Relaxed structures: I-42d MgGeAs2(101) on P21 Te2O5(001)

2 cells of MgGeAs2(101) on 3 of Te2O5(001), with [1-1-1] along [1-10]; the film is strained by +2.7% and −1.7% in the plane and −0.1% along its normal. The learned potential PET-MAD placed the film on the substrate, for up to three pairs of terminations. DFT then relaxed up to 6 Å on each side of the interface, with the rest of the substrate held and the rest of the film rigid, and the same atoms of each slab alone.

The interface (40 As, 20 Ge, 20 Mg, 90 O and 36 Te atoms), relaxed in r2SCAN+rVV10:
206
Lattice="4.6808 5.3706 0 -9.3615 5.3706 0 0 0 64" pbc="T T F"
O -7.599 6.211 6.892
O -2.918 6.211 6.892
O 1.762 6.211 6.892
Te 0.272 1.297 7.777
Te -4.409 6.667 7.777
Te 0.272 6.667 7.777
O -3.73 2.681 9.005
O 0.951 2.681 9.005
O -3.73 8.052 9.005
O -8.939 5.297 9.159
O -4.258 5.297 9.159
O 0.422 5.297 9.159
O -1.682 1.237 9.977
O -6.292 3.908 10.014
O -1.611 3.908 10.014
O 3.069 3.908 10.014
O -6.363 6.608 9.977
O -1.682 6.608 9.977
Te -2.852 2.623 10.689
Te 1.829 2.623 10.689
Te -2.852 7.994 10.689
Te -5.209 5.284 10.837
Te -0.529 5.284 10.837
Te 4.152 5.284 10.837
O 0.676 1.296 11.534
O -3.947 3.983 11.509
O 0.733 3.983 11.509
O -4.005 6.667 11.534
O 0.676 6.667 11.534
O -3.947 9.354 11.509
O -1.886 2.541 12.349
O -6.567 7.911 12.349
O -1.886 7.911 12.349
O -6.036 5.239 12.53
O -1.356 5.239 12.53
O 3.325 5.239 12.53
Te -7.012 6.62 13.71
Te -2.331 6.62 13.71
Te 2.35 6.62 13.71
O -0.688 1.565 14.546
O -5.369 6.936 14.546
O -0.688 6.936 14.546
O -3.029 2.97 14.644
O 1.652 2.97 14.644
O -3.029 8.341 14.644
Te -4.672 3.286 15.48
Te 0.009 3.286 15.48
Te -4.672 8.656 15.48
O -3.696 4.667 16.66
O 0.985 4.667 16.66
O -3.696 10.037 16.66
O 0.438 2.013 16.842
O -4.242 7.383 16.842
O 0.438 7.383 16.842
O -1.616 3.296 17.643
O -6.297 8.667 17.643
O -1.616 8.667 17.643
O -6.311 5.987 17.681
O -1.63 5.987 17.681
O 3.051 5.987 17.681
Te -7.526 4.66 18.312
Te -2.845 4.66 18.312
Te 1.836 4.66 18.312
Te -0.505 1.944 18.505
Te -5.186 7.314 18.505
Te -0.505 7.314 18.505
O -8.651 5.987 19.136
O -3.97 5.987 19.136
O 0.71 5.987 19.136
O -3.957 3.308 19.174
O 0.724 3.308 19.174
O -3.957 8.679 19.174
O -6.583 4.591 19.975
O -1.902 4.591 19.975
O 2.779 4.591 19.975
O -1.356 1.937 20.157
O -6.036 7.308 20.157
O -1.356 7.308 20.157
Te -2.331 3.318 21.337
Te 2.349 3.318 21.337
Te -2.331 8.689 21.337
O -5.369 3.634 22.173
O -0.688 3.634 22.173
O -5.369 9.004 22.173
O -7.709 5.039 22.271
O -3.029 5.039 22.271
O 1.652 5.039 22.271
Te -4.672 5.354 23.107
Te 0.009 5.354 23.107
Te -4.672 10.725 23.107
O 1.085 1.252 24.334
O 0.987 6.686 24.312
O -3.693 6.753 24.265
O -4.237 9.355 24.386
O -4.218 4.075 24.453
O 0.398 4.051 24.503
O -1.711 5.237 25.107
O -1.429 2.337 25.218
O 2.924 5.051 25.228
O -1.419 7.87 25.331
O -6.463 5.058 25.446
O -6.093 7.66 25.42
Te -2.766 6.6 25.886
Te 1.907 6.604 25.931
Te -5.187 9.2 26.01
Te -5.077 3.902 26.146
Te -7.544 6.559 26.061
Te -0.547 3.894 26.179
O -3.666 2.774 26.733
O -8.939 5.354 26.704
O -3.76 8.101 26.689
O 0.924 2.664 26.77
O -4.069 5.426 26.783
O 0.821 5.39 26.886
O -1.79 6.465 27.522
O -1.754 1.26 27.686
O -5.994 9.141 27.775
O -6.863 6.202 27.868
O -5.756 3.737 27.953
Te -7.457 4.434 28.569
Te 2.627 5.175 28.86
Te -2.483 5.872 29.291
O -3.149 7.578 29.703
O 4.14 5.463 29.892
O -0.967 6.284 30.27
O -6.943 4.698 30.361
Mg -1.629 8.06 31.064
Mg -8.652 5.105 31.337
As -4.149 4.287 31.576
As -2.245 3.097 32.584
As -4.009 8.144 32.706
Ge -5.072 5.928 33.191
As -7.567 6.364 33.492
Ge 1.522 6.493 33.74
As -0.841 6.564 33.652
Ge -4.056 9.787 34.471
Ge -1.891 4.544 34.588
As 2.901 4.982 34.969
As -4.163 5.011 35.213
Mg 1.649 2.703 35.605
Mg -0.753 8.175 35.767
As -0.735 3.475 36.441
As -3.147 8.868 36.509
Mg -1.949 1.245 37.105
Mg -4.289 6.616 37.105
As -6.734 7.067 37.903
As 0.288 7.067 37.903
Ge -7.879 4.959 38.418
Ge -0.857 4.958 38.418
As -3.18 5.335 39.08
As 3.841 5.335 39.08
Ge -4.426 3.314 39.726
Ge 2.596 3.314 39.726
As 0.282 3.855 40.258
As -2.058 9.226 40.258
Mg -0.971 1.683 41.036
Mg -3.312 7.054 41.036
As -3.41 2.306 41.695
As -5.75 7.677 41.695
Mg -6.908 5.414 42.339
Mg 0.113 5.414 42.339
As 0.009 0.495 43.136
As -2.331 5.865 43.136
Ge -3.476 3.757 43.652
Ge -5.816 9.127 43.652
As -5.799 4.133 44.313
As 1.222 4.133 44.313
Ge -0.023 2.112 44.96
Ge -2.364 7.482 44.96
As -2.336 2.653 45.492
As -4.677 8.024 45.492
Mg -5.93 5.852 46.27
Mg 1.091 5.852 46.27
As -8.369 6.475 46.929
As -1.348 6.475 46.929
Mg -2.505 4.212 47.572
Mg -4.846 9.583 47.572
As -4.95 4.664 48.37
As 2.071 4.664 48.37
Ge 0.926 2.555 48.885
Ge -1.414 7.925 48.885
As -1.396 2.931 49.547
As -3.737 8.302 49.547
Ge -4.982 6.281 50.194
Ge 2.039 6.281 50.194
As -7.295 6.822 50.726
As -0.274 6.822 50.726
Mg -1.528 4.65 51.503
Mg -3.868 10.021 51.503
As -3.98 5.236 52.189
As 3.084 5.347 52.221
Mg -5.094 2.962 52.823
Mg 2.014 2.952 52.849
As -2.926 8.753 53.446
As -0.371 3.697 53.659
Ge -1.483 1.542 54.146
Ge -4 6.711 54.144
As 0.886 7.316 54.842
As -6.351 6.844 55.012
Ge -7.767 4.689 55.442
Ge -0.184 5.202 55.684
Mg 2.272 3.877 55.942
As -0.542 0.368 56.088
As -2.565 6.113 56.151
Mg -4.562 3.939 56.334
As -2.297 8.438 57.198

The strained slab of I-42d MgGeAs2(101) alone (40 As, 20 Ge and 20 Mg atoms), relaxed in r2SCAN+rVV10:
80
Lattice="4.6808 5.3706 0 -9.3615 5.3706 0 0 0 40.32" pbc="T T F"
As -4.044 3.548 7.314
Mg -1.444 7.408 8.137
Mg 0.639 2.477 8.301
As -4.066 7.586 8.276
As -2.187 2.215 8.403
Ge 1.73 5.043 8.815
Ge -4.813 5.314 8.976
As -7.354 5.765 9.388
As -0.516 5.621 9.736
Ge -4.033 9.151 10.174
Ge -1.832 3.688 10.446
As 3.058 4.409 10.796
As -4.083 4.266 11.025
Mg -7.403 7.449 11.523
Mg -0.625 7.399 11.657
As -3.022 8.2 12.224
As -0.532 2.721 12.276
Mg -4.081 5.888 12.929
Mg 2.94 5.888 12.929
As -6.526 6.339 13.727
As 0.496 6.339 13.727
Ge -0.65 4.23 14.242
Ge -2.99 9.601 14.242
As -2.972 4.606 14.904
As -5.313 9.977 14.904
Ge -4.218 2.585 15.551
Ge -6.558 7.956 15.551
As 0.49 3.127 16.083
As -1.85 8.497 16.083
Mg -0.763 0.955 16.86
Mg -3.104 6.326 16.86
As -5.543 6.948 17.519
As 1.479 6.948 17.519
Mg -6.7 4.686 18.163
Mg 0.321 4.686 18.163
As -2.123 5.137 18.961
As -4.464 10.508 18.961
Ge -3.268 3.028 19.476
Ge -5.609 8.399 19.476
As -5.591 3.404 20.138
As 1.43 3.404 20.138
Ge 0.185 1.383 20.784
Ge -2.156 6.754 20.784
As -2.128 1.925 21.317
As -4.469 7.295 21.317
Mg -5.722 5.124 22.094
Mg 1.299 5.124 22.094
As -8.161 5.747 22.753
As -1.14 5.747 22.753
Mg -2.297 3.484 23.397
Mg -4.638 8.854 23.397
As -4.742 3.935 24.194
As 2.279 3.935 24.194
Ge 1.134 1.826 24.71
Ge -1.206 7.197 24.71
As -1.188 2.203 25.372
As -3.529 7.573 25.372
Ge -4.774 5.552 26.018
Ge 2.247 5.552 26.018
As -7.088 6.094 26.55
As -0.066 6.094 26.55
Mg -1.32 3.922 27.328
Mg -3.66 9.293 27.328
As -3.772 4.507 28.014
As 3.292 4.618 28.045
Mg -0.205 7.604 28.647
Mg -7.139 7.595 28.673
As -2.718 8.025 29.271
As -0.163 2.969 29.483
Ge -1.275 0.814 29.971
Ge -3.792 5.983 29.969
As 1.094 6.588 30.667
As -6.143 6.115 30.837
Ge -2.878 9.331 31.267
Ge 0.024 4.474 31.509
Mg 2.48 3.148 31.766
As 4.346 5.011 31.912
As -2.357 5.384 31.976
Mg -4.354 3.211 32.158
As -2.09 7.709 33.023
